Relaxed point defects in Pb2WO5 (C2/m)

Each is one defect in a periodic cell, named by the atoms that it adds and removes. Nearby atoms may have rearranged, and its site needn't be the most stable one. Unless it was free, the lattice is the bulk crystal's, which may come from another functional.

One Pb vacancy (O60Pb23W12), relaxed in r2SCAN+rVV10:
95
Lattice="-4.1958 8.6836 -6.5479 -4.1958 -8.6836 -6.5479 -22.5521 0 -12.8095" pbc="T T T"
O -28.9 0 -24.466
O -26.952 0 -22.228
Pb -26.249 -2.925 -21.102
Pb -26.249 2.925 -21.102
O -24.105 -1.425 -20.924
O -24.105 1.425 -20.924
O -26.802 -1.435 -19.455
O -26.802 1.435 -19.455
O -26.621 -6.984 -19.317
O -26.621 6.984 -19.317
Pb -25.162 0 -18.712
Pb -25.175 -5.467 -18.379
Pb -25.175 5.467 -18.379
O -22.334 -1.473 -18.099
O -22.334 1.473 -18.099
O -22.348 -4.316 -17.999
O -22.348 4.316 -17.999
Pb -20.312 0 -17.796
O -24.758 -2.905 -17.362
O -17.704 0 -17.411
O -24.758 2.905 -17.362
W -22.978 -2.868 -17.199
W -22.978 2.868 -17.199
O -19.727 -2.917 -16.777
O -19.727 2.917 -16.777
O -15.345 0 -15.705
O -22.542 -2.872 -15.466
O -22.542 2.872 -15.466
W -19.322 -2.808 -15.042
W -19.322 2.808 -15.042
O -17.56 -2.789 -14.899
O -17.56 2.789 -14.899
Pb -14.836 -2.933 -14.651
Pb -14.836 2.933 -14.651
O -12.698 -1.428 -14.493
O -12.698 1.428 -14.493
O -19.976 -1.312 -14.28
O -19.976 1.312 -14.28
O -19.945 -4.208 -14.153
O -19.945 4.208 -14.153
Pb -16.891 0 -13.81
Pb -17.052 -5.82 -13.745
Pb -17.052 5.82 -13.745
Pb -21.536 0 -13.368
O -15.48 -7.267 -12.954
O -15.333 -1.472 -12.981
O -15.333 1.472 -12.981
O -15.48 7.267 -12.954
O -15.479 -4.332 -12.942
O -15.479 4.332 -12.942
Pb -13.722 0 -12.215
Pb -13.898 -5.808 -12.136
Pb -13.898 5.808 -12.136
O -11.115 -1.602 -11.721
O -18.03 -1.414 -11.661
O -18.03 1.414 -11.661
O -11.115 1.602 -11.721
O -11.086 -4.429 -11.57
O -11.086 4.429 -11.57
Pb -15.985 -2.885 -11.241
Pb -15.985 2.885 -11.241
O -13.487 -2.984 -10.88
W -18.767 0 -10.905
O -13.487 2.984 -10.88
W -11.706 -2.963 -10.781
W -11.706 2.963 -10.781
O -8.499 -3.186 -10.361
O -15.423 0 -10.385
O -8.499 3.186 -10.361
O -11.24 -2.86 -9.034
O -11.24 2.86 -9.034
W -8.012 -2.977 -8.652
W -8.012 2.977 -8.652
O -6.235 -2.939 -8.598
W -15.026 0 -8.635
O -6.235 2.939 -8.598
O -13.261 0 -8.429
Pb -10.674 0 -8.191
O -8.631 -1.496 -7.898
O -8.631 1.496 -7.898
O -8.606 -4.333 -7.659
O -8.606 4.333 -7.659
Pb -5.863 0 -7.415
Pb -5.824 -5.845 -7.3
Pb -5.824 5.845 -7.3
O -4.266 -4.243 -6.514
O -4.266 4.243 -6.514
O -6.943 -1.409 -5.208
O -6.943 1.409 -5.208
Pb -4.855 -2.782 -4.84
Pb -4.855 2.782 -4.84
W -7.54 0 -4.307
O -4.054 0 -3.958
W -3.625 0 -2.208
O -1.862 0 -1.998
